Relaxed structures: amorphous Ge28As27S45

A learned potential made each cell by melting and quenching, and set its density. DFT then relaxed only the atoms.

A cell of the glass (As22Ge23S37), relaxed in r2SCAN-D3:
82
Lattice="12.9479 0 0 0 12.9479 0 0 0 12.9479" pbc="T T T"
As 11.807 7.099 0.088
S 5.824 2.921 0.599
As 0.721 12.418 0.579
As 6.938 4.913 0.806
Ge 0.465 4.112 0.948
S 0.772 6.347 0.957
S 2.473 3.14 1.066
S 9.735 11.502 1.203
Ge 6.814 8.855 1.256
Ge 9.35 1.663 1.503
S 9.08 4.141 1.546
S 5.116 7.456 1.78
S 8.778 8.033 1.921
S 6.207 10.725 2.297
S 11.426 1.512 2.387
S 7.676 0.878 2.798
Ge 8.211 11.604 2.75
As 12.029 3.634 2.943
As 6.108 5.863 3.002
Ge 8.463 6.614 3.699
S 12.263 9.649 3.725
As 1.813 0.807 3.806
As 4.352 3.48 4.144
S 3.088 10.316 4.42
S 2.404 4.556 4.486
Ge 0.794 2.948 4.597
Ge 0.956 10.499 4.941
S 8.802 10.968 4.867
As 3.761 1.262 5.221
Ge 3.27 8.071 5.199
S 12.699 6.659 5.284
As 0.175 12.774 5.284
Ge 11.289 8.385 5.379
Ge 8.711 8.68 5.368
As 9.748 0.988 5.616
S 10.197 3.203 5.696
As 5.747 12.742 5.827
As 7.364 1.726 5.922
S 5.448 8.523 5.986
S 7.062 5.18 6.154
As 5.338 3.764 6.432
Ge 12.258 3.393 6.626
Ge 5.775 6.7 7.213
Ge 0.768 9.763 7.208
Ge 1.02 0.473 7.534
As 3.146 1.753 7.533
Ge 12.698 5.794 7.476
S 11.629 9.302 7.46
As 3.769 5.319 7.61
S 2.457 8.334 7.721
As 10.35 0.159 7.914
S 10.367 5.878 7.867
Ge 8.241 8.86 8.116
As 4.98 0.152 8.226
Ge 6.98 1.747 8.348
As 3.801 10.221 8.32
As 12.158 1.778 8.528
S 7.218 10.809 8.758
As 1.531 11.378 8.834
S 6.921 7.241 8.999
S 8.938 1.219 9.315
S 6.777 3.614 9.58
Ge 4.639 4.294 9.67
Ge 10.407 6.762 9.871
S 9.659 8.843 9.894
S 4.241 9.538 10.379
S 3.458 2.573 10.547
As 0.005 10.762 10.745
S 12.435 6.853 10.834
Ge 6.304 10.439 10.807
S 9.113 5.387 11.138
S 4.421 5.615 11.503
S 12.412 12.726 11.612
Ge 8.877 12.186 11.901
S 6.428 12.323 11.881
S 7.233 8.785 11.999
S 12.113 3.432 12.2
S 9.06 1.554 12.327
Ge 4.001 3.637 12.456
As 1.754 10.377 12.591
S 2.761 12.359 12.628
Ge 10.541 4.936 12.737

A cell of the glass (As22Ge22S36), relaxed in r2SCAN-D3:
80
Lattice="12.8414 0 0 0 12.8414 0 0 0 12.8414" pbc="T T T"
Ge 10.649 4.601 0.169
Ge 2.894 1.286 0.82
S 12.75 4.29 0.84
S 6.629 8.584 0.78
As 8.178 2.051 0.932
S 9.314 11.429 0.913
S 4.505 5.6 1.355
As 8.826 4.311 1.797
As 0.3 10.71 1.914
Ge 5.651 12.538 1.884
S 11.625 1.31 1.993
Ge 4.994 7.673 2.101
As 11.994 8.54 2.202
As 2.9 8.995 2.25
Ge 11.109 12.022 2.201
As 8.251 7.944 2.255
As 1.255 7.124 2.36
S 3.523 12.664 2.5
Ge 8.693 10.334 2.745
As 6.514 1.875 2.751
S 6.493 10.888 3.461
Ge 10.237 3.817 3.909
S 11.121 5.927 4.091
As 6.509 7.709 4.056
S 8.017 1.106 4.25
As 0.924 3.643 4.178
S 6.586 5.477 4.207
S 10.152 11.278 4.156
Ge 11.887 1.847 4.294
As 0.628 10.884 4.397
As 11.941 8.914 4.692
As 2.722 9.453 4.661
As 1.114 7.474 4.789
Ge 6.845 12.343 5.227
S 4.323 3.667 5.386
As 12.738 5.309 5.579
S 4.732 0.016 5.691
S 9.145 3.741 5.962
Ge 2.255 2.956 6.118
Ge 7.727 5.378 6.121
S 8.368 7.386 6.677
S 8.025 11.215 6.754
As 1.829 0.76 6.898
Ge 4.288 5.133 7.019
S 4.407 7.392 7.054
S 10.421 1.15 7.523
S 2.32 4.552 7.845
Ge 4.966 0.021 7.93
S 12.112 10.748 7.906
S 6.407 4.931 8.01
Ge 8.534 0.064 8.157
Ge 6.59 7.426 8.293
S 6.747 1.301 8.524
S 5.078 10.668 8.466
As 11.048 5.849 8.635
S 12.654 7.435 8.619
S 3.16 1.024 8.704
Ge 11.326 12.569 8.973
Ge 3.046 7.474 9.358
Ge 11.685 9.235 9.521
Ge 3.432 10.062 9.847
As 12.189 4.05 9.911
S 9.522 8.801 9.938
S 9.406 12.044 10.025
S 0.068 0.559 10.251
As 9.476 6.623 10.42
Ge 1.325 11.515 10.398
S 4.925 7.066 10.82
S 10.397 3.38 11.118
S 12.657 10.031 11.349
S 2.785 4.023 11.482
Ge 0.763 5.006 11.749
As 4.929 1.295 11.968
S 1.637 7.099 12.052
Ge 3.609 5.968 12.196
S 6.574 2.827 12.327
S 10.726 6.757 12.297
As 4.05 10.556 12.273
As 6.056 12.01 12.347
S 2.325 12.063 12.402

A cell of the glass (As22Ge23S37), relaxed in r2SCAN-D3:
82
Lattice="12.9479 0 0 0 12.9479 0 0 0 12.9479" pbc="T T T"
Ge 12.293 1.605 0.196
As 1.563 9.19 0.406
S 6.872 0.247 0.493
S 0.757 12.888 0.586
S 12.544 8.079 0.83
S 0.237 3.464 1.052
S 10.308 1.245 1.217
Ge 5.361 8.837 1.291
As 3.186 7.69 1.52
S 7.296 3.641 1.721
S 6.935 7.353 1.67
As 5.126 3.403 2.041
S 9.067 11.013 2.258
Ge 7.29 12.297 2.523
S 9.581 6.485 2.675
S 3.273 11.411 2.705
As 2.055 9.461 2.811
Ge 5.388 10.719 2.936
As 0.06 2.997 3.267
S 5.012 1.581 3.468
As 0.021 5.415 3.662
As 4.92 5.378 3.672
S 12.263 11.467 3.69
Ge 7.851 3.257 3.846
Ge 7.785 7.505 3.87
S 2.207 2.578 3.961
Ge 9.179 9.766 4.228
Ge 10.621 5.522 4.314
As 11.68 9.383 4.35
As 6.974 1.015 4.374
S 9.908 3.387 4.634
S 5.832 9.721 4.921
S 6.621 4.747 5.018
Ge 10.693 12.868 5.01
Ge 3.15 4.32 5.11
Ge 1.069 12.237 5.364
S 9.066 11.349 5.835
As 0.928 5.319 5.896
S 10.319 6.699 6.184
S 1.379 9.951 6.157
As 12.128 9.847 6.775
Ge 6.15 11.043 6.876
S 12.144 12.365 6.857
S 4.138 1.563 6.979
As 0.344 3.075 6.957
Ge 12.393 7.186 7.074
As 4.356 3.785 7.25
S 3.757 8.003 7.521
Ge 6.154 0.71 7.63
S 4.079 11.547 7.576
S 6.813 6.576 7.767
S 7.661 2.457 7.897
S 11.6 3.702 8.236
Ge 2.617 9.891 8.294
Ge 2.241 3.727 8.488
Ge 5.526 8.035 8.837
Ge 12.387 5.653 9.079
As 6.884 10.072 9.145
As 8.448 6.397 9.235
As 9.072 8.837 9.283
S 1.671 5.629 9.464
As 0.692 1.09 9.863
Ge 7.058 2.619 10.03
S 5.987 0.63 10.115
S 0.155 8.72 10.294
As 12.328 10.825 10.27
S 2.459 2.406 10.4
S 5.714 4.352 10.484
S 11.946 1.997 10.99
S 9.381 12.269 10.992
S 11.416 5.65 11.106
As 5.101 7.373 11.209
S 3.273 11.734 11.211
As 7.125 5.933 11.378
Ge 1.129 12.203 11.427
S 8.697 2.813 11.506
Ge 4.121 0.9 11.665
Ge 11.644 7.787 11.727
As 9.44 8.855 11.783
S 5.776 9.384 12.049
As 10.725 10.915 12.204
Ge 8.842 0.829 12.536

A cell of the glass (As22Ge23S36), relaxed in r2SCAN-D3:
81
Lattice="12.8929 0 0 0 12.8929 0 0 0 12.8929" pbc="T T T"
Ge 4.366 4.216 0.017
S 10.211 0.982 0.172
As 12.339 1.375 0.818
S 10.383 4.505 1.239
Ge 9.152 2.615 1.278
As 0.975 4.828 1.447
Ge 2.276 6.921 1.739
Ge 2.961 12.324 1.781
S 2.637 3.389 1.925
S 6.152 9.313 2.126
S 2.896 10.109 2.212
S 4.926 0.212 2.563
S 12.38 9.258 2.601
As 4.527 6.571 2.732
S 8.775 6.897 3.213
As 1.206 0.065 3.427
As 8.607 1.813 3.541
Ge 7.773 8.857 3.547
S 9.01 10.643 3.508
As 0.86 7.781 3.59
Ge 4.563 9.776 3.644
As 7.21 3.852 3.673
Ge 3.6 4.506 3.697
As 0.089 5.273 3.748
Ge 12.568 2.517 4.135
Ge 0.234 10.777 4.083
S 10.27 2.971 4.46
S 4.068 7.807 4.597
Ge 4.676 12.084 4.593
S 11.336 12.041 4.817
As 5.217 3.186 5.021
S 1.89 4.904 5.076
As 2.648 0.39 5.419
Ge 8.903 6.915 5.481
S 10.854 8.137 5.561
S 7.296 8.528 5.747
Ge 9.54 10.366 5.749
S 6.495 12.62 5.801
Ge 7.815 4.595 5.939
As 1.383 9.722 5.962
S 5.621 5.041 6.309
S 0.014 2.175 6.433
Ge 12.326 0.051 6.668
As 1.583 11.841 7.155
As 5.293 0.811 7.426
S 8.623 3.071 7.353
Ge 12.291 8.776 7.441
S 0.461 6.674 7.533
S 10.52 12.51 7.924
S 11.761 5.452 7.965
S 4.866 10.256 8.04
Ge 6.997 2.197 8.671
Ge 3.675 3.896 8.887
S 2.794 1.718 9.272
S 2.749 8.018 9.301
As 7.693 11.585 9.292
As 5.278 12.094 9.302
As 10.578 1.285 9.42
S 6.334 7.181 9.501
S 9.891 8.198 9.566
Ge 4.812 8.803 9.748
S 5.877 3.751 9.759
Ge 11.069 6.292 9.898
As 8.285 0.835 10.368
As 12.629 0.347 10.475
S 9.696 4.637 10.48
Ge 7.982 8.081 10.732
Ge 1.976 6.819 11.022
S 2.764 4.708 11.099
S 12.642 6.954 11.37
Ge 2.496 1.481 11.475
As 7.435 10.354 11.49
As 0.257 2.493 11.63
S 5.242 9.869 11.669
As 2.308 12.051 12.287
S 4.449 1.994 12.441
Ge 8.947 5.072 12.513
S 2.599 8.072 12.728
As 12.766 12.028 12.681
S 7.499 3.408 12.83
S 8.207 7.137 12.776

A cell of the glass (As22Ge23S37), relaxed in r2SCAN-D3:
82
Lattice="12.9479 0 0 0 12.9479 0 0 0 12.9479" pbc="T T T"
S 10.627 2.24 0.034
S 11.675 12.019 0.076
S 9.592 8.677 0.301
S 3.895 12.274 0.275
As 2.344 2.041 0.713
S 7.403 11.031 0.659
Ge 3.182 10.197 1.048
S 12.383 6.833 1.298
As 1.371 4.259 1.429
Ge 11.071 0.664 1.534
As 8.578 7.328 1.824
As 5.848 1.141 2.266
As 6.226 10.201 2.343
Ge 10.689 6.252 2.649
As 9.035 12.915 2.731
S 10.473 4.028 2.761
S 7.271 2.769 2.87
S 12.692 1.163 3.025
Ge 12.615 3.4 2.957
As 3.977 2.441 3.339
S 5.736 5.851 3.325
As 3.543 6.344 3.377
Ge 8.256 9.258 3.381
As 10.204 10.815 3.4
Ge 1.231 8.634 3.913
As 6.136 12.09 3.994
S 3.626 8.499 4.077
As 5.853 3.781 4.343
As 3.704 11.842 4.349
S 9.415 0.871 4.797
S 10.934 7.015 4.752
S 0.599 10.683 4.814
S 0.262 3.86 5.152
As 3.421 1.147 5.355
S 7.607 8.842 5.498
As 9.934 11.791 5.68
Ge 12.464 5.831 5.836
Ge 3.148 6.001 5.808
Ge 7.596 11.045 5.908
S 1.236 7.247 6.173
S 5.457 1.278 6.327
As 3.82 10.78 6.567
Ge 1.399 11.034 6.882
S 3.188 4.097 7.03
S 4.696 7.112 6.967
Ge 10.037 3.693 7.272
S 11.482 8.871 7.452
S 6.982 4.326 7.74
Ge 4.996 12.569 7.803
S 0.585 12.869 7.883
Ge 4.925 5.149 7.967
S 11.762 5.314 7.957
S 6.942 11.392 8.033
As 0.486 9.455 8.536
As 8.6 1.001 8.745
Ge 10.861 7.372 8.958
S 8.723 7.282 9.104
S 9.932 2.866 9.328
As 12.556 11.514 9.49
As 4.483 0.908 9.812
S 3.341 10.762 9.926
Ge 6.714 1.879 10.123
Ge 7.106 4.327 10.057
S 5.006 5.399 10.183
S 12.153 7.767 10.738
Ge 2.935 8.617 10.945
As 8.884 12.653 10.876
Ge 7.993 6.444 11.238
Ge 1.491 11.807 11.238
Ge 4.958 11.876 11.252
As 11.172 0.653 11.429
S 1.903 5.49 11.365
S 1.127 2.056 11.746
Ge 6.573 9.914 11.667
S 9.847 5.283 12.042
S 7.462 1.006 12.07
As 0.297 4.16 12.163
S 1.345 9.686 12.39
Ge 3.949 5.196 12.472
Ge 10.971 7.085 12.502
S 4.705 8.814 12.664
S 4.3 2.896 12.871

A cell of the glass (As22Ge23S37), relaxed in r2SCAN-D3:
82
Lattice="12.9479 0 0 0 12.9479 0 0 0 12.9479" pbc="T T T"
As 9.968 2.756 0.174
S 4.919 9.378 0.178
As 1.961 8.134 0.33
As 3.12 6.032 0.425
S 12.628 7.534 0.49
S 3.965 2.706 0.583
Ge 1.41 11.998 0.608
S 6.763 6.277 0.875
Ge 11.737 9.59 0.992
Ge 12.22 2.346 1.315
S 0.458 4.231 1.401
S 3.473 11.993 1.501
As 7.233 12.036 1.572
S 9.42 12.689 1.572
S 9.723 9.111 1.835
Ge 11.745 5.706 1.942
Ge 3.963 1.08 2.195
S 9.064 3.277 2.189
S 0.267 10.829 2.154
As 6.36 1.236 2.579
Ge 3.738 6.587 2.724
As 6.167 7.088 2.854
Ge 9.708 1.325 3.109
S 11.915 1.464 3.351
S 2.813 8.434 3.665
As 6.637 10.97 3.776
S 2.736 1.54 4.037
S 3.031 4.823 3.968
Ge 9.922 8.672 4.086
As 12.381 8.814 4.247
S 6.383 5.314 4.269
S 9.596 6.513 4.506
As 6.625 0.259 4.831
S 8.83 0.914 5.089
S 12.832 6.787 5.089
As 2.882 12.489 5.159
As 8.294 10.046 5.404
Ge 1.994 7.471 5.518
Ge 7.721 6.412 5.682
As 0.455 12.5 5.739
As 3.47 5.541 6.071
S 6.904 8.44 6.161
Ge 12.941 10.156 6.242
S 6.259 3.521 6.863
S 1.908 4.144 7.036
S 1.844 9.153 6.99
As 3.296 0.583 7.428
As 9.59 3.232 7.727
Ge 7.825 4.913 7.706
S 10.372 8.068 7.905
S 12.646 1.747 7.987
As 0.946 12.818 8.134
As 6.205 1.701 8.164
Ge 11.448 10.058 8.232
S 4.309 11.648 8.188
S 10.01 11.665 8.647
S 11.115 4.326 9.045
Ge 8.001 10.379 9.061
Ge 2.253 4.682 9.195
As 8.405 1.852 9.415
S 4.382 5.036 9.643
S 0.831 6.349 9.601
S 3.465 8.701 9.85
Ge 12.112 2.262 10.128
Ge 5.113 2.924 10.114
As 7.486 5.563 10.109
Ge 10.305 7.948 10.172
As 4.966 12.281 10.295
Ge 12.311 9.292 10.46
Ge 9.888 5.583 10.565
S 7.138 12.111 10.555
S 1.567 3.166 10.727
Ge 1.546 8.107 10.83
S 8.493 8.941 10.913
As 7.317 3.356 11.142
Ge 3.986 10.283 11.359
As 3.327 1.79 11.539
S 1.853 11.17 11.532
S 11.547 10.724 12.04
Ge 5.237 7.12 12.256
S 10.323 4.978 12.71
S 0.522 1.001 12.925
